Relaxed point defects in Ta2Mo2C3 (C2/m)

Each is one defect in a periodic cell, named by the atoms that it adds and removes. Nearby atoms may have rearranged, and its site needn't be the most stable one. Unless it was free, the lattice is the bulk crystal's, which may come from another functional.

O in place of one C atom (C26Mo18OTa18), relaxed in r2SCAN:
63
Lattice="0 -9.2873 0 -6.2353 4.6436 5.2366 -9.1759 0 -5.26" pbc="T T T"
C -9.172 -6.202 -5.258
C -9.172 -3.081 -5.258
Mo -8.16 -6.236 -3.329
Mo -8.16 -3.047 -3.33
Mo -8.179 0.002 -3.216
Mo -6.14 -7.744 -1.954
Mo -6.139 -1.539 -1.954
Mo -11.27 -6.206 -1.948
Mo -6.151 -4.641 -1.945
Mo -11.27 -3.077 -1.949
Mo -11.277 0.003 -1.934
C -7.436 -6.197 -1.299
C -12.567 -4.641 -1.318
C -2.277 -4.642 -1.293
C -7.436 -3.086 -1.299
C -12.558 -1.545 -1.278
C -7.421 0.002 -1.261
C -12.558 1.55 -1.278
C -2.227 -7.767 -1.235
C -2.227 -1.516 -1.235
Ta -14.018 -3.039 -0.855
Ta -14.017 3.044 -0.853
Ta -3.73 -6.194 -0.701
Ta -8.884 -4.641 -0.677
Ta -3.73 -3.089 -0.701
Ta -8.88 -1.548 -0.662
Ta -14.021 0.002 -0.653
Ta -3.685 0.002 -0.675
Ta -8.879 1.553 -0.662
C -5.122 -7.74 -0.02
O -15.407 -4.641 -0.022
C -5.121 -4.641 -0.026
C -10.282 -3.096 -0.001
C -5.122 -1.543 -0.02
C -10.283 0.002 0.006
C -10.282 3.1 -0.001
Ta -6.523 -6.193 0.641
Ta -1.382 -4.642 0.632
Ta -6.523 -3.091 0.641
Ta -11.719 -4.641 0.653
Ta -11.674 -1.55 0.681
Ta -6.518 0.002 0.659
Ta -11.674 1.554 0.681
Ta -1.385 -7.683 0.833
Ta -1.386 -1.6 0.833
C -7.982 -4.641 1.241
C -13.177 -3.124 1.214
C -13.176 3.128 1.215
C -2.844 -6.189 1.258
C -2.845 -3.094 1.258
C -7.967 -1.553 1.278
C -13.126 0.002 1.273
C -2.837 0.002 1.297
C -7.967 1.557 1.278
Mo -4.126 -4.641 1.913
Mo -9.264 -3.1 1.933
Mo -4.134 -1.562 1.929
Mo -9.253 0.002 1.925
Mo -4.133 1.566 1.928
Mo -9.264 3.104 1.933
Mo -7.224 -4.641 3.195
Mo -7.243 -1.592 3.308
Mo -7.243 1.596 3.309

Cu in place of one Ta atom (C27CuMo18Ta17), relaxed in r2SCAN:
63
Lattice="0 -9.2873 0 -6.2353 4.6436 5.2366 -9.1759 0 -5.26" pbc="T T T"
Mo -8.239 -6.181 -3.334
Mo -8.239 -3.107 -3.334
Mo -8.233 0 -3.341
Mo -6.174 -7.723 -1.959
Mo -6.164 -4.644 -1.95
Mo -6.174 -1.564 -1.959
Mo -11.268 -6.178 -1.916
Mo -11.268 -3.11 -1.916
Mo -11.257 0 -1.941
C -12.583 -4.644 -1.356
C -2.283 -7.738 -1.298
C -7.447 -6.185 -1.302
C -2.284 -4.644 -1.31
C -7.447 -3.103 -1.302
C -12.562 -1.56 -1.312
C -2.283 -1.549 -1.298
C -7.428 0 -1.314
C -12.562 1.56 -1.312
Ta -3.741 -6.194 -0.707
Ta -8.923 -4.644 -0.692
Ta -13.96 -3.132 -0.659
Ta -3.741 -3.093 -0.707
Ta -8.868 -1.54 -0.714
Ta -14.003 0 -0.687
Ta -3.742 0 -0.705
Ta -8.868 1.54 -0.714
Ta -13.96 3.132 -0.659
C -5.136 -7.737 -0.027
C -5.149 -4.644 -0.044
C -10.289 -3.099 -0.013
C -5.136 -1.55 -0.027
C -10.284 0 -0.018
C -10.289 3.099 -0.013
Ta -6.543 -6.19 0.65
Ta -6.543 -3.097 0.65
Ta -1.409 -7.73 0.685
Ta -1.412 -4.644 0.663
Ta -11.694 -1.574 0.65
Ta -1.409 -1.557 0.685
Ta -6.532 0 0.655
Ta -11.694 1.574 0.65
C -2.855 -6.193 1.268
Cu -11.344 -4.644 1.277
C -7.994 -4.644 1.26
C -13.116 -3.108 1.277
C -2.855 -3.095 1.268
C -7.976 -1.538 1.257
C -13.128 0 1.259
C -2.861 0 1.265
C -7.976 1.538 1.257
C -13.116 3.108 1.277
Mo -4.116 -4.644 1.867
Mo -9.26 -3.068 1.87
Mo -4.134 -1.546 1.909
Mo -9.277 0 1.889
Mo -4.134 1.546 1.909
Mo -9.26 3.068 1.87
Mo -7.25 -4.644 3.31
Mo -7.225 -1.549 3.31
Mo -7.225 1.549 3.31
C -6.24 -4.644 5.215
C -6.239 -1.548 5.219
C -6.239 1.548 5.219

Cu in place of one Mo atom (C27CuMo17Ta18), relaxed in r2SCAN:
63
Lattice="0 -9.2873 0 -6.2353 4.6436 5.2366 -9.1759 0 -5.26" pbc="T T T"
C -9.172 -6.195 -5.254
C -9.172 -3.092 -5.254
C -9.173 0 -5.222
Mo -8.142 -6.182 -3.338
Mo -8.142 -3.106 -3.338
Cu -8.709 0 -3.076
Mo -6.114 -7.745 -1.963
Mo -6.119 -4.644 -1.953
Mo -6.114 -1.542 -1.963
Mo -11.278 -6.181 -1.939
Mo -11.278 -3.107 -1.939
Mo -11.326 0 -1.925
C -7.403 0 -1.35
C -2.286 -7.737 -1.293
C -7.415 -6.196 -1.316
C -12.557 -4.644 -1.284
C -2.28 -4.644 -1.29
C -7.415 -3.091 -1.316
C -12.567 -1.562 -1.296
C -2.286 -1.55 -1.293
C -12.567 1.562 -1.296
Ta -3.734 -6.197 -0.69
Ta -8.882 -4.644 -0.71
Ta -14.015 -3.118 -0.657
Ta -3.734 -3.091 -0.69
Ta -8.847 -1.54 -0.68
Ta -14.004 0 -0.715
Ta -3.728 0 -0.681
Ta -8.847 1.54 -0.68
Ta -14.015 3.118 -0.657
C -5.122 -7.74 -0.007
C -10.268 -6.188 -0.026
C -5.132 -4.644 -0.01
C -10.268 -3.099 -0.026
C -5.122 -1.547 -0.007
C -10.243 0 -0.043
Ta -6.529 -6.19 0.642
Ta -6.529 -3.097 0.642
Ta -11.652 -1.524 0.645
Ta -11.652 1.524 0.645
Ta -1.392 -7.748 0.652
Ta -11.701 -4.644 0.699
Ta -1.392 -4.644 0.676
Ta -1.392 -1.539 0.652
Ta -6.506 0 0.661
C -7.981 -4.644 1.248
C -13.126 0 1.247
C -2.852 -6.186 1.278
C -13.085 -3.068 1.268
C -2.852 -3.102 1.278
C -7.959 -1.542 1.268
C -2.846 0 1.281
C -7.959 1.542 1.268
C -13.085 3.068 1.268
Mo -4.134 -4.644 1.94
Mo -9.26 -3.086 1.9
Mo -4.13 -1.557 1.926
Mo -9.261 0 1.901
Mo -4.13 1.557 1.926
Mo -9.26 3.086 1.9
Mo -7.268 -4.644 3.272
Mo -7.229 -1.548 3.305
Mo -7.229 1.548 3.305

Cu in place of one C atom (C26CuMo18Ta18), relaxed in r2SCAN:
63
Lattice="0 -9.2873 0 -6.2353 4.6436 5.2366 -9.1759 0 -5.26" pbc="T T T"
C -6.932 -7.756 -3.96
C -6.933 -4.644 -3.964
C -6.932 -1.531 -3.96
Mo -8.332 0 -3.472
Mo -8.221 -6.215 -3.309
Mo -8.221 -3.072 -3.309
Mo -5.915 -7.483 -2.039
Mo -5.915 -1.804 -2.039
Mo -11.277 -6.198 -1.944
Mo -6.087 -4.644 -1.949
Mo -11.277 -3.09 -1.944
Mo -11.27 0 -1.946
Cu -7.248 0 -1.367
C -2.296 -7.743 -1.288
C -7.421 -6.181 -1.299
C -12.566 -4.644 -1.303
C -2.27 -4.644 -1.28
C -7.421 -3.106 -1.299
C -12.564 -1.545 -1.3
C -2.296 -1.544 -1.288
C -12.564 1.545 -1.3
Ta -3.744 -6.18 -0.705
Ta -8.879 -4.644 -0.675
Ta -14 -3.08 -0.704
Ta -3.744 -3.107 -0.705
Ta -8.946 -1.611 -0.669
Ta -14.014 0 -0.692
Ta -3.782 0 -0.695
Ta -8.946 1.611 -0.669
Ta -14 3.08 -0.704
C -5.133 -4.644 0.021
C -10.296 -3.109 0.003
C -5.148 -1.549 0.012
C -10.28 0 -0.004
C -5.148 1.549 0.012
C -10.296 3.109 0.003
Ta -6.553 -6.206 0.642
Ta -6.553 -3.082 0.642
Ta -1.415 -7.734 0.677
Ta -11.703 -4.644 0.687
Ta -1.393 -4.644 0.688
Ta -1.415 -1.553 0.677
Ta -11.677 -1.542 0.675
Ta -11.677 1.542 0.675
Ta -6.452 0 0.925
C -2.845 -6.195 1.27
C -7.989 -4.644 1.282
C -2.845 -3.093 1.27
C -7.991 -1.55 1.274
C -2.862 0 1.274
C -7.991 1.55 1.274
Mo -4.095 -4.644 1.905
Mo -9.298 -3.082 1.925
Mo -4.116 -1.549 1.929
Mo -9.267 0 1.899
Mo -4.116 1.549 1.929
Mo -9.298 3.082 1.925
Mo -7.266 -4.644 3.325
Mo -7.235 -1.536 3.319
Mo -7.235 1.536 3.319
C -6.256 -4.644 5.153
C -6.239 -1.546 5.233
C -6.239 1.546 5.233

In in place of one Ta atom (C27InMo18Ta17), relaxed in r2SCAN:
63
Lattice="0 -9.2873 0 -6.2353 4.6436 5.2366 -9.1759 0 -5.26" pbc="T T T"
C -6.931 -7.707 -3.959
C -6.931 -1.576 -3.96
Mo -8.232 -6.172 -3.321
Mo -8.232 -3.111 -3.321
Mo -8.27 0.002 -3.317
Mo -6.172 -4.641 -1.953
Mo -11.257 0.002 -1.955
Mo -6.185 -7.703 -1.93
Mo -11.279 -6.179 -1.945
Mo -11.28 -3.105 -1.946
Mo -6.186 -1.58 -1.931
C -2.28 -7.736 -1.29
C -7.447 -6.178 -1.287
C -12.56 -4.641 -1.319
C -2.281 -4.642 -1.302
C -7.447 -3.105 -1.288
C -12.562 -1.553 -1.313
C -2.28 -1.546 -1.291
C -7.415 0.003 -1.304
C -12.562 1.557 -1.313
Ta -3.734 -6.185 -0.692
Ta -8.892 -4.641 -0.706
Ta -13.973 -3.125 -0.675
Ta -3.734 -3.097 -0.693
Ta -8.869 -1.533 -0.706
Ta -14.006 0.002 -0.694
Ta -3.728 0.002 -0.684
Ta -8.868 1.537 -0.705
Ta -13.973 3.129 -0.675
C -5.129 -7.732 -0.028
C -5.141 -4.641 -0.037
C -10.253 -3.057 -0.049
C -5.129 -1.551 -0.028
C -10.274 0.002 -0.013
C -10.254 3.062 -0.049
Ta -11.687 -1.54 0.642
Ta -11.687 1.544 0.642
Ta -1.402 -7.728 0.679
Ta -6.528 -6.185 0.66
Ta -1.402 -4.642 0.661
Ta -6.528 -3.098 0.66
Ta -1.402 -1.554 0.678
Ta -6.523 0.002 0.654
In -11.417 -4.641 1.198
C -2.849 -6.189 1.265
C -7.978 -4.642 1.259
C -2.848 -3.093 1.265
C -7.955 -1.521 1.254
C -13.128 0.002 1.257
C -2.854 0.002 1.265
C -7.955 1.526 1.254
Mo -4.111 -4.641 1.895
Mo -9.206 -3.052 1.899
Mo -4.132 -1.546 1.915
Mo -9.255 0.002 1.902
Mo -4.132 1.55 1.914
Mo -9.207 3.057 1.898
Mo -7.238 -4.641 3.308
Mo -7.222 -1.548 3.307
Mo -7.223 1.551 3.308
C -6.237 -4.641 5.218
C -6.235 -1.545 5.223
C -6.235 1.55 5.223

In in place of one Mo atom (C27InMo17Ta18), relaxed in r2SCAN:
63
Lattice="0 -9.2873 0 -6.2353 4.6436 5.2366 -9.1759 0 -5.26" pbc="T T T"
Mo -8.167 -6.187 -3.323
Mo -8.165 -3.097 -3.324
In -8.662 0.003 -3.113
Mo -6.112 -4.642 -1.956
Mo -6.064 -7.717 -1.949
Mo -11.267 -6.17 -1.944
Mo -11.267 -3.113 -1.943
Mo -6.065 -1.566 -1.949
Mo -11.335 0.002 -1.914
C -2.311 -7.728 -1.316
C -7.405 -6.194 -1.303
C -12.544 -4.641 -1.292
C -2.283 -4.642 -1.285
C -7.405 -3.089 -1.303
C -12.557 -1.565 -1.292
C -2.311 -1.554 -1.316
C -12.557 1.569 -1.293
C -7.32 0.002 -1.25
Ta -3.744 -6.192 -0.693
Ta -8.878 -4.641 -0.719
Ta -14.001 -3.1 -0.691
Ta -3.744 -3.091 -0.693
Ta -14 0.002 -0.707
Ta -3.737 0.002 -0.682
Ta -14.001 3.105 -0.691
Ta -8.832 -1.549 -0.622
Ta -8.833 1.554 -0.622
C -10.267 -6.189 -0.028
C -5.131 -4.641 0.001
C -10.267 -3.094 -0.028
C -5.115 -1.55 0.017
C -15.401 -1.549 -0.026
C -10.242 0.002 -0.028
C -15.401 1.553 -0.026
C -5.115 1.555 0.017
Ta -1.421 -7.721 0.599
Ta -6.525 -6.182 0.648
Ta -6.525 -3.101 0.649
Ta -1.422 -1.562 0.599
Ta -11.694 -4.643 0.694
Ta -1.385 -4.641 0.679
Ta -11.659 -1.53 0.661
Ta -6.488 0.002 0.708
Ta -11.659 1.535 0.661
C -7.988 -4.641 1.239
C -2.843 -6.179 1.271
C -13.083 -3.082 1.262
C -2.843 -3.104 1.271
C -7.946 -1.543 1.297
C -13.135 0.002 1.257
C -2.843 0.002 1.277
C -7.945 1.547 1.297
C -13.083 3.087 1.262
Mo -4.112 -4.641 1.93
Mo -9.267 -3.085 1.899
Mo -4.114 -1.561 1.929
Mo -9.264 0.002 1.912
Mo -4.113 1.565 1.928
Mo -9.267 3.089 1.9
Mo -7.296 -4.641 3.269
Mo -7.231 -1.537 3.307
Mo -7.232 1.541 3.307
C -6.254 -4.641 5.154

In in place of one C atom (C26InMo18Ta18), relaxed in r2SCAN:
63
Lattice="0 -9.2873 0 -6.2353 4.6436 5.2366 -9.1759 0 -5.26" pbc="T T T"
Mo -8.338 0 -3.478
Mo -8.236 -6.204 -3.308
Mo -8.236 -3.083 -3.308
Mo -5.821 -7.3 -2.16
Mo -5.821 -1.987 -2.16
Mo -11.28 -6.186 -1.95
Mo -6.098 -4.644 -1.957
Mo -11.28 -3.101 -1.95
Mo -11.274 0 -1.966
C -2.322 -7.76 -1.283
C -7.442 -6.175 -1.301
C -12.573 -4.644 -1.299
C -7.442 -3.112 -1.301
C -12.592 -1.543 -1.329
C -2.322 -1.527 -1.283
In -6.97 0 -1.276
C -12.592 1.543 -1.329
C -2.286 -4.644 -1.246
Ta -3.752 -6.169 -0.693
Ta -8.884 -4.644 -0.668
Ta -14.01 -3.083 -0.693
Ta -3.752 -3.118 -0.693
Ta -8.965 -1.625 -0.672
Ta -14.033 0 -0.712
Ta -3.825 0 -0.703
Ta -8.965 1.625 -0.672
Ta -14.01 3.083 -0.693
C -5.146 -4.644 0.033
C -10.302 -3.113 0
C -5.175 -1.546 0.017
C -10.276 0 -0.018
C -5.175 1.546 0.017
C -10.302 3.113 0
Ta -6.557 -6.207 0.64
Ta -6.557 -3.08 0.64
Ta -11.679 -1.526 0.607
Ta -11.679 1.526 0.607
Ta -1.421 -7.74 0.674
Ta -11.702 -4.644 0.669
Ta -1.387 -4.644 0.717
Ta -1.421 -1.547 0.674
Ta -6.398 0 1.224
C -2.833 -6.18 1.273
C -7.999 -4.644 1.281
C -13.153 -3.095 1.27
C -2.833 -3.107 1.273
C -7.994 -1.529 1.278
C -13.175 0 1.251
C -2.863 0 1.25
C -7.994 1.529 1.278
C -13.153 3.095 1.27
Mo -4.101 -4.644 1.921
Mo -9.299 -3.071 1.927
Mo -4.078 -1.56 1.928
Mo -9.295 0 1.916
Mo -4.078 1.56 1.928
Mo -9.299 3.071 1.927
Mo -7.279 -4.644 3.315
Mo -7.278 -1.542 3.353
Mo -7.278 1.542 3.353
C -6.267 -4.644 5.148
C -6.246 -1.55 5.223
C -6.246 1.55 5.223

La in place of one Ta atom (C27LaMo18Ta17), relaxed in r2SCAN:
63
Lattice="0 -9.2873 0 -6.2353 4.6436 5.2366 -9.1759 0 -5.26" pbc="T T T"
C -7.011 -7.604 -3.922
C -7.011 -1.679 -3.922
Mo -8.274 -6.135 -3.298
Mo -8.274 -3.147 -3.299
Mo -8.282 0.002 -3.313
Mo -6.149 -4.642 -1.952
Mo -11.262 0.002 -1.964
Mo -6.183 -7.653 -1.91
Mo -11.274 -6.194 -1.945
Mo -11.275 -3.089 -1.947
Mo -6.184 -1.63 -1.91
C -2.28 -7.732 -1.288
C -7.431 -6.168 -1.274
C -12.572 -4.642 -1.322
C -2.28 -4.642 -1.299
C -7.431 -3.115 -1.274
C -2.28 -1.55 -1.289
C -12.566 -1.544 -1.308
C -7.366 0.003 -1.324
C -12.567 1.548 -1.308
Ta -3.735 -6.185 -0.697
Ta -8.856 -4.641 -0.706
Ta -14.002 -3.099 -0.683
Ta -3.735 -3.098 -0.697
Ta -8.843 -1.51 -0.715
Ta -14.017 0.002 -0.702
Ta -3.732 0.002 -0.689
Ta -8.843 1.514 -0.713
Ta -14.002 3.104 -0.683
C -10.191 -2.981 -0.069
C -10.191 2.986 -0.068
C -5.119 -7.727 -0.023
C -5.134 -4.641 -0.022
C -5.119 -1.556 -0.023
C -10.252 0.002 -0.025
Ta -11.674 -1.491 0.645
Ta -6.508 0.002 0.642
Ta -11.675 1.495 0.644
Ta -1.408 -7.73 0.679
Ta -6.518 -6.181 0.678
Ta -1.41 -4.642 0.662
Ta -6.518 -3.102 0.678
Ta -1.408 -1.552 0.679
La -11.56 -4.641 0.974
C -2.854 -6.191 1.269
C -7.977 -4.641 1.275
C -2.854 -3.092 1.268
C -7.932 -1.508 1.25
C -13.154 0.002 1.262
C -2.85 0.002 1.271
C -7.931 1.512 1.251
Mo -4.114 -4.641 1.909
Mo -9.176 -3.025 1.907
Mo -4.131 -1.547 1.916
Mo -9.235 0.002 1.908
Mo -4.13 1.551 1.916
Mo -9.175 3.03 1.905
Mo -7.235 -4.641 3.318
Mo -7.22 -1.539 3.307
Mo -7.219 1.543 3.308
C -6.24 -4.641 5.227
C -6.247 -1.539 5.228
C -6.247 1.543 5.228

La in place of one Mo atom (C27LaMo17Ta18), relaxed in r2SCAN:
63
Lattice="0 -9.2873 0 -6.2353 4.6436 5.2366 -9.1759 0 -5.26" pbc="T T T"
Mo -8.157 -6.142 -3.327
Mo -8.156 -3.141 -3.327
La -8.525 0.002 -3.169
Mo -11.246 -6.173 -1.969
Mo -6.112 -4.642 -1.953
Mo -11.246 -3.109 -1.968
Mo -6.087 -7.71 -1.927
Mo -6.087 -1.572 -1.926
Mo -11.375 0.002 -1.9
C -7.41 -6.195 -1.289
C -12.541 -4.642 -1.302
C -2.287 -4.641 -1.288
C -7.411 -3.088 -1.289
C -12.556 -1.581 -1.298
C -12.556 1.586 -1.298
C -7.292 0.003 -1.113
Ta -3.757 -6.184 -0.699
Ta -8.877 -4.641 -0.725
Ta -13.999 -3.092 -0.719
Ta -3.756 -3.099 -0.698
Ta -13.997 0.002 -0.718
Ta -3.756 0.002 -0.677
Ta -13.999 3.097 -0.719
Ta -8.82 -1.569 -0.545
Ta -8.82 1.573 -0.544
C -10.273 -6.184 -0.032
C -5.134 -4.641 0.006
C -10.273 -3.099 -0.032
C -5.118 -1.555 0.023
C -15.399 -1.546 -0.024
C -10.242 0.002 -0.046
C -15.399 1.551 -0.024
C -5.118 1.559 0.024
Ta -1.453 -7.705 0.539
Ta -1.453 -1.578 0.539
Ta -6.521 -6.172 0.663
Ta -11.676 -4.642 0.661
Ta -1.383 -4.641 0.681
Ta -6.521 -3.112 0.663
Ta -11.657 -1.538 0.659
Ta -11.657 1.543 0.659
Ta -6.459 0.002 0.785
C -8.003 -4.641 1.229
C -13.075 -3.06 1.244
C -13.075 3.064 1.244
C -2.845 -6.175 1.258
C -2.845 -3.107 1.259
C -7.941 -1.55 1.339
C -13.119 0.002 1.25
C -2.821 0.002 1.279
C -7.941 1.555 1.339
Mo -4.101 -4.642 1.933
Mo -9.29 -3.095 1.905
Mo -4.111 -1.56 1.928
Mo -9.289 0.002 1.923
Mo -4.111 1.565 1.929
Mo -9.29 3.1 1.905
Mo -7.311 -4.641 3.254
Mo -7.225 -1.525 3.315
Mo -7.225 1.53 3.315
C -8.569 -3.082 3.895
C -8.569 3.086 3.895
C -6.295 -4.641 5.052

La in place of one C atom (C26LaMo18Ta18), relaxed in r2SCAN:
63
Lattice="0 -9.2873 0 -6.2353 4.6436 5.2366 -9.1759 0 -5.26" pbc="T T T"
C -6.961 -4.641 -3.973
C -6.936 -7.785 -3.875
C -6.936 -1.498 -3.875
Mo -8.5 0.002 -3.418
Mo -8.217 -6.237 -3.268
Mo -8.217 -3.045 -3.268
Mo -5.655 -7.306 -2.122
Mo -5.655 -1.977 -2.122
Mo -11.316 -6.166 -1.953
Mo -6.138 -4.641 -1.964
Mo -11.316 -3.117 -1.953
Mo -11.298 0.002 -1.963
C -2.279 -7.757 -1.295
C -7.461 -6.259 -1.303
C -12.583 -4.641 -1.267
C -2.278 -4.641 -1.263
C -7.461 -3.024 -1.303
C -12.61 -1.561 -1.317
C -2.279 -1.526 -1.295
La -7.073 0.002 -1.285
C -12.61 1.566 -1.317
Ta -14.051 0.002 -0.759
Ta -3.709 -6.154 -0.682
Ta -3.709 -3.129 -0.682
Ta -9.132 -1.67 -0.713
Ta -3.743 0.002 -0.719
Ta -9.132 1.674 -0.713
Ta -8.89 -4.641 -0.648
Ta -14.009 -3.099 -0.64
Ta -14.009 3.103 -0.64
C -10.339 -6.144 0.029
C -5.131 -4.641 0.022
C -10.34 -3.139 0.029
C -5.155 -1.504 -0.017
C -10.341 0.002 0.008
C -5.155 1.509 -0.017
Ta -6.562 -6.232 0.593
Ta -6.563 -3.051 0.592
Ta -11.717 -1.522 0.631
Ta -11.717 1.526 0.632
Ta -1.402 -7.727 0.675
Ta -11.697 -4.641 0.73
Ta -1.365 -4.641 0.709
Ta -1.402 -1.556 0.675
C -7.956 -1.468 1.177
C -7.956 1.473 1.177
C -2.817 -6.166 1.274
C -7.957 -4.641 1.258
C -2.817 -3.117 1.274
Ta -6.215 0.002 1.322
C -2.833 0.002 1.253
Mo -4.097 -4.641 1.917
Mo -9.234 -3.064 1.919
Mo -4.057 -1.555 1.928
Mo -9.239 0.002 1.869
Mo -4.057 1.559 1.928
Mo -9.234 3.069 1.919
Mo -7.259 -4.641 3.277
Mo -7.273 -1.53 3.321
Mo -7.273 1.534 3.321
C -6.282 -4.641 5.125
C -6.243 -1.545 5.215
C -6.243 1.55 5.215

Ga in place of one Ta atom (C27GaMo18Ta17), relaxed in r2SCAN:
63
Lattice="0 -9.2873 0 -6.2353 4.6436 5.2366 -9.1759 0 -5.26" pbc="T T T"
Mo -8.211 -6.198 -3.335
Mo -8.211 -3.09 -3.335
Mo -8.262 0 -3.324
Mo -6.17 -7.743 -1.96
Mo -6.17 -1.544 -1.96
Mo -11.264 0 -1.951
Mo -11.285 -6.173 -1.94
Mo -6.189 -4.644 -1.947
Mo -11.285 -3.114 -1.94
C -2.281 -7.74 -1.293
C -7.452 -6.193 -1.299
C -12.574 -4.644 -1.34
C -2.286 -4.644 -1.304
C -7.452 -3.094 -1.299
C -12.566 -1.559 -1.314
C -2.281 -1.547 -1.293
C -7.436 0 -1.304
C -12.566 1.559 -1.314
Ta -3.737 -6.19 -0.691
Ta -8.909 -4.644 -0.706
Ta -13.969 -3.134 -0.672
Ta -3.737 -3.098 -0.691
Ta -8.884 -1.546 -0.696
Ta -14.009 0 -0.692
Ta -3.737 0 -0.697
Ta -8.884 1.546 -0.696
Ta -13.969 3.134 -0.672
C -5.137 -7.737 -0.027
C -10.297 -6.179 -0.023
C -5.149 -4.644 -0.048
C -10.297 -3.109 -0.023
C -5.137 -1.55 -0.027
C -10.286 0 -0.008
Ta -6.537 -6.192 0.647
Ta -6.537 -3.095 0.647
Ta -11.696 -1.56 0.639
Ta -11.696 1.56 0.639
Ta -1.405 -7.732 0.677
Ta -1.404 -4.644 0.661
Ta -1.405 -1.556 0.677
Ta -6.533 0 0.656
C -2.851 -6.19 1.264
Ga -11.342 -4.644 1.291
C -7.986 -4.644 1.253
C -13.121 -3.126 1.26
C -2.851 -3.097 1.264
C -7.971 -1.535 1.255
C -13.128 0 1.258
C -2.86 0 1.261
C -7.971 1.535 1.255
C -13.121 3.126 1.26
Mo -4.123 -4.644 1.88
Mo -9.245 -3.082 1.896
Mo -4.132 -1.547 1.915
Mo -9.259 0 1.895
Mo -4.132 1.547 1.915
Mo -9.245 3.082 1.896
Mo -7.241 -4.644 3.301
Mo -7.23 -1.553 3.306
Mo -7.23 1.553 3.306
C -6.241 -4.644 5.217
C -6.235 -1.55 5.221
C -6.235 1.55 5.221

Ga in place of one Mo atom (C27GaMo17Ta18), relaxed in r2SCAN:
63
Lattice="0 -9.2873 0 -6.2353 4.6436 5.2366 -9.1759 0 -5.26" pbc="T T T"
C -9.168 0 -5.236
Mo -8.159 -6.21 -3.329
Mo -8.159 -3.077 -3.329
Ga -8.794 0 -3.065
Mo -6.074 -7.726 -1.965
Mo -6.116 -4.644 -1.956
Mo -6.074 -1.561 -1.965
Mo -11.276 -6.177 -1.939
Mo -11.276 -3.11 -1.939
Mo -11.328 0 -1.923
C -7.369 0 -1.35
C -2.294 -7.736 -1.304
C -7.407 -6.195 -1.312
C -12.55 -4.644 -1.289
C -2.283 -4.644 -1.289
C -7.407 -3.092 -1.312
C -12.565 -1.566 -1.293
C -2.294 -1.552 -1.304
C -12.565 1.566 -1.293
Ta -3.737 -6.197 -0.69
Ta -8.879 -4.644 -0.707
Ta -14.007 -3.112 -0.673
Ta -3.737 -3.091 -0.69
Ta -8.844 -1.545 -0.674
Ta -14.005 0 -0.7
Ta -3.729 0 -0.684
Ta -8.844 1.545 -0.674
Ta -14.007 3.112 -0.673
C -5.118 -7.737 0.004
C -10.266 -6.192 -0.027
C -5.131 -4.644 -0.007
C -10.266 -3.095 -0.027
C -15.406 -1.551 -0.023
C -5.118 -1.551 0.004
C -10.244 0 -0.031
C -15.406 1.551 -0.023
Ta -1.407 -7.731 0.638
Ta -6.529 -6.188 0.641
Ta -6.529 -3.099 0.641
Ta -1.407 -1.556 0.638
Ta -11.703 -4.644 0.699
Ta -1.393 -4.644 0.671
Ta -11.661 -1.53 0.657
Ta -6.509 0 0.654
Ta -11.661 1.53 0.657
C -2.848 -6.181 1.277
C -7.98 -4.644 1.252
C -13.091 -3.093 1.269
C -2.848 -3.106 1.277
C -7.953 -1.541 1.271
C -13.138 0 1.259
C -2.858 0 1.278
C -7.953 1.541 1.271
C -13.091 3.093 1.269
Mo -4.125 -4.644 1.931
Mo -9.257 -3.083 1.896
Mo -4.125 -1.562 1.926
Mo -9.253 0 1.904
Mo -4.125 1.562 1.926
Mo -9.257 3.083 1.896
Mo -7.267 -4.644 3.287
Mo -7.232 -1.545 3.3
Mo -7.232 1.545 3.3

Ga in place of one C atom (C26GaMo18Ta18), relaxed in r2SCAN:
63
Lattice="0 -9.2873 0 -6.2353 4.6436 5.2366 -9.1759 0 -5.26" pbc="T T T"
Mo -8.292 0 -3.456
Mo -8.224 -6.201 -3.316
Mo -8.224 -3.086 -3.316
Mo -5.9 -7.418 -2.102
Mo -5.9 -1.869 -2.102
Mo -6.099 -4.644 -1.952
Mo -11.278 0 -1.958
Mo -11.276 -6.194 -1.948
Mo -11.276 -3.094 -1.948
C -2.314 -7.751 -1.284
C -7.428 -6.176 -1.301
C -12.565 -4.644 -1.304
C -2.286 -4.644 -1.262
C -7.428 -3.112 -1.301
C -12.575 -1.543 -1.31
C -2.314 -1.537 -1.284
Ga -7.092 0 -1.299
C -12.575 1.543 -1.31
Ta -3.759 -6.183 -0.697
Ta -8.874 -4.644 -0.679
Ta -14.007 -3.082 -0.702
Ta -3.759 -3.105 -0.697
Ta -8.925 -1.6 -0.673
Ta -14.022 0 -0.699
Ta -3.818 0 -0.707
Ta -8.925 1.6 -0.673
Ta -14.007 3.082 -0.702
C -5.143 -4.644 0.028
C -10.288 -3.104 -0.009
C -5.168 -1.544 0.018
C -10.274 0 -0.017
C -5.168 1.544 0.018
C -10.288 3.104 -0.009
Ta -6.553 -6.206 0.647
Ta -6.553 -3.081 0.647
Ta -11.676 -1.539 0.647
Ta -11.676 1.539 0.647
Ta -1.42 -7.739 0.672
Ta -11.696 -4.644 0.665
Ta -1.395 -4.644 0.7
Ta -1.42 -1.549 0.672
Ta -6.434 0 1.089
C -2.84 -6.188 1.271
C -7.995 -4.644 1.281
C -13.155 -3.099 1.259
C -2.84 -3.099 1.271
C -7.999 -1.54 1.28
C -13.164 0 1.26
C -2.867 0 1.256
C -7.999 1.54 1.28
C -13.155 3.099 1.259
Mo -4.098 -4.644 1.913
Mo -9.305 -3.084 1.926
Mo -4.098 -1.551 1.934
Mo -9.292 0 1.916
Mo -4.098 1.551 1.934
Mo -9.305 3.084 1.926
Mo -7.275 -4.644 3.323
Mo -7.258 -1.537 3.332
Mo -7.258 1.537 3.332
C -6.26 -4.644 5.168
C -6.243 -1.549 5.227
C -6.243 1.549 5.227
